Relaxed crystal structures

Na2ZnSn2As4 (P-4m2), relaxed in r2SCAN+rVV10:
{"group": "P-4m2", "cell": {"a": 4.132, "c": 13.067}, "sites": [["Zn", "1a", 0, 0, 0], ["Sn", "2f", 0.5, 0.5, 0.2238], ["As", "2g", 0, 0.5, 0.1], ["As", "2g", 0, 0.5, 0.6492], ["Na", "2g", 0, 0.5, 0.4193]]}

RbAl3SnAs4 (P3m1), relaxed in r2SCAN+rVV10:
{"group": "P3m1", "cell": {"a": 4.035, "c": 16.689}, "sites": [["As", "1a", 0, 0, 0], ["Al", "1b", "1/3", "2/3", 0.0511], ["As", "1b", "1/3", "2/3", 0.1997], ["Al", "1c", "2/3", "1/3", 0.2459], ["As", "1c", "2/3", "1/3", 0.395], ["Al", "1a", 0, 0, 0.4408], ["As", "1a", 0, 0, 0.5888], ["Sn", "1b", "1/3", "2/3", 0.6667], ["Rb", "1c", "2/3", "1/3", 0.8545]]}

Na2Al2SnAs4 (P-421m), relaxed in r2SCAN+rVV10:
{"group": "P-42_1m", "cell": {"a": 5.732, "c": 12.967}, "sites": [["Na", "4e", 0.2444, 0.7444, 0.4217], ["Al", "2a", 0, 0, 0], ["Al", "2c", 0, 0.5, 0.7684], ["Sn", "2c", 0, 0.5, 0.2258], ["As", "4e", 0.2407, 0.7407, 0.6541], ["As", "4e", 0.2649, 0.7649, 0.107]]}

Na2Mg7Sn2As8 (P-4m2), relaxed in r2SCAN+rVV10:
{"group": "P-4m2", "cell": {"a": 4.312, "c": 25.34}, "sites": [["Mg", "1a", 0, 0, 0], ["As", "2g", 0, 0.5, 0.057], ["Sn", "2f", 0.5, 0.5, 0.1178], ["As", "2g", 0, 0.5, 0.8215], ["Mg", "2e", 0, 0, 0.235], ["As", "2g", 0, 0.5, 0.2985], ["Mg", "2e", 0, 0, 0.3613], ["Mg", "2f", 0.5, 0.5, 0.3564], ["As", "2g", 0, 0.5, 0.5793], ["Na", "2g", 0, 0.5, 0.4627]]}

Na2Zn7Sn2As8 (P-4m2), relaxed in r2SCAN+rVV10:
{"group": "P-4m2", "cell": {"a": 4.13, "c": 24.479}, "sites": [["Zn", "1a", 0, 0, 0], ["As", "2g", 0, 0.5, 0.0536], ["Sn", "2f", 0.5, 0.5, 0.1192], ["As", "2g", 0, 0.5, 0.8152], ["Zn", "2e", 0, 0, 0.2367], ["As", "2g", 0, 0.5, 0.2958], ["Zn", "2e", 0, 0, 0.3608], ["Zn", "2f", 0.5, 0.5, 0.353], ["As", "2g", 0, 0.5, 0.5808], ["Na", "2g", 0, 0.5, 0.4575]]}

K2Zn7Sn2As8 (P-4m2), relaxed in r2SCAN+rVV10:
{"group": "P-4m2", "cell": {"a": 4.181, "c": 25.114}, "sites": [["Zn", "1a", 0, 0, 0], ["As", "2g", 0, 0.5, 0.0513], ["Sn", "2f", 0.5, 0.5, 0.1146], ["As", "2g", 0, 0.5, 0.822], ["Zn", "2e", 0, 0, 0.2274], ["As", "2g", 0, 0.5, 0.2844], ["Zn", "2e", 0, 0, 0.3468], ["Zn", "2f", 0.5, 0.5, 0.3392], ["As", "2g", 0, 0.5, 0.5976], ["K", "2g", 0, 0.5, 0.4527]]}

K2Zn7Sn2As8 (P42/nmc), relaxed in r2SCAN+rVV10:
{"group": "P4_2/nmc", "origin": 1, "cell": {"a": 4.182, "c": 50.187}, "sites": [["Zn", "2a", 0, 0, 0], ["As", "4d", 0, 0.5, 0.0256], ["Sn", "4c", 0, 0, 0.5573], ["As", "4d", 0, 0.5, 0.411], ["Zn", "4c", 0, 0, 0.1137], ["As", "4d", 0, 0.5, 0.1422], ["Zn", "4c", 0, 0, 0.1735], ["Zn", "4c", 0, 0, 0.6697], ["As", "4d", 0, 0.5, 0.2988], ["K", "4d", 0, 0.5, 0.2264]]}

Na2Zn7Sn2As8 (P42/nmc), relaxed in r2SCAN+rVV10:
{"group": "P4_2/nmc", "origin": 1, "cell": {"a": 4.132, "c": 48.918}, "sites": [["Zn", "2a", 0, 0, 0], ["As", "4d", 0, 0.5, 0.0268], ["Sn", "4c", 0, 0, 0.5596], ["As", "4d", 0, 0.5, 0.4076], ["Zn", "4c", 0, 0, 0.1183], ["As", "4d", 0, 0.5, 0.1479], ["Zn", "4c", 0, 0, 0.1804], ["Zn", "4c", 0, 0, 0.6764], ["As", "4d", 0, 0.5, 0.2904], ["Na", "4d", 0, 0.5, 0.2287]]}

Na2Zn7Sn2As8 (P-4m2), relaxed in r2SCANh:
{"group": "P-4m2", "cell": {"a": 4.146, "c": 24.562}, "sites": [["Zn", "1a", 0, 0, 0], ["As", "2g", 0, 0.5, 0.0539], ["Sn", "2f", 0.5, 0.5, 0.1189], ["As", "2g", 0, 0.5, 0.8161], ["Zn", "2e", 0, 0, 0.2362], ["As", "2g", 0, 0.5, 0.2957], ["Zn", "2e", 0, 0, 0.3607], ["Zn", "2f", 0.5, 0.5, 0.3525], ["As", "2g", 0, 0.5, 0.5814], ["Na", "2g", 0, 0.5, 0.4577]]}

K2Mg7Sn2As8 (P-4m2), relaxed in r2SCAN+rVV10:
{"group": "P-4m2", "cell": {"a": 4.362, "c": 25.886}, "sites": [["Mg", "1a", 0, 0, 0], ["As", "2g", 0, 0.5, 0.0548], ["Sn", "2f", 0.5, 0.5, 0.1137], ["As", "2g", 0, 0.5, 0.8273], ["Mg", "2e", 0, 0, 0.2267], ["As", "2g", 0, 0.5, 0.2886], ["Mg", "2e", 0, 0, 0.3497], ["Mg", "2f", 0.5, 0.5, 0.3443], ["As", "2g", 0, 0.5, 0.5931], ["K", "2g", 0, 0.5, 0.4576]]}

Na2Zn7Sn2As8 (Pm), relaxed in r2SCAN+rVV10:
{"group": "Pm", "cell": {"a": 7.131, "b": 4.129, "c": 14.541, "beta": 99.23}, "sites": [["As", "1a", 0, 0, 0], ["As", "1b", 0.5296, 0.5, 0.0005], ["Sn", "1a", 0.3587, 0, 0.0633], ["Zn", "1b", 0.8841, 0.5, 0.0663], ["As", "1a", 0.3794, 0, 0.2479], ["As", "1b", 0.8786, 0.5, 0.2405], ["Zn", "1a", 0.7248, 0, 0.2544], ["Zn", "1b", 0.2192, 0.5, 0.267], ["Zn", "1a", 0.543, 0, 0.4174], ["Zn", "1b", 1.0125, 0.5, 0.4137], ["As", "1a", 0.8827, 0, 0.473], ["As", "1b", 0.3736, 0.5, 0.467], ["Zn", "1a", 0.256, 0, 0.5415], ["Sn", "1a", 0.8952, 0, 0.6529], ["Zn", "1b", 0.4064, 0.5, 0.6543], ["As", "1a", 0.2645, 0, 0.7148], ["As", "1b", 0.7441, 0.5, 0.7258], ["Na", "1a", 0.6349, 0, 0.8654], ["Na", "1b", 0.1292, 0.5, 0.8682]]}

Na2Zn7Sn2As8 (Pmmn), relaxed in r2SCAN+rVV10:
{"group": "Pmmn", "origin": 2, "cell": {"a": 4.131, "b": 4.14, "c": 48.865}, "sites": [["Zn", "2a", 0.25, 0.25, 0.9955], ["As", "2b", 0.25, 0.75, 0.9693], ["Zn", "2a", 0.25, 0.25, 0.0599], ["As", "2b", 0.25, 0.75, 0.0859], ["Sn", "2a", 0.25, 0.25, 0.8812], ["As", "2b", 0.25, 0.75, 0.8484], ["Zn", "2a", 0.25, 0.25, 0.1784], ["As", "2b", 0.25, 0.75, 0.2051], ["Sn", "2a", 0.25, 0.25, 0.7621], ["As", "2b", 0.25, 0.75, 0.7293], ["Zn", "2a", 0.25, 0.25, 0.2967], ["As", "2b", 0.25, 0.75, 0.3262], ["Zn", "2a", 0.25, 0.25, 0.3588], ["Zn", "2a", 0.25, 0.25, 0.6452], ["As", "2b", 0.25, 0.75, 0.612], ["Na", "2b", 0.25, 0.75, 0.4071], ["Na", "2b", 0.25, 0.75, 0.5503], ["As", "2b", 0.25, 0.75, 0.4688], ["Zn", "2a", 0.25, 0.25, 0.5]]}
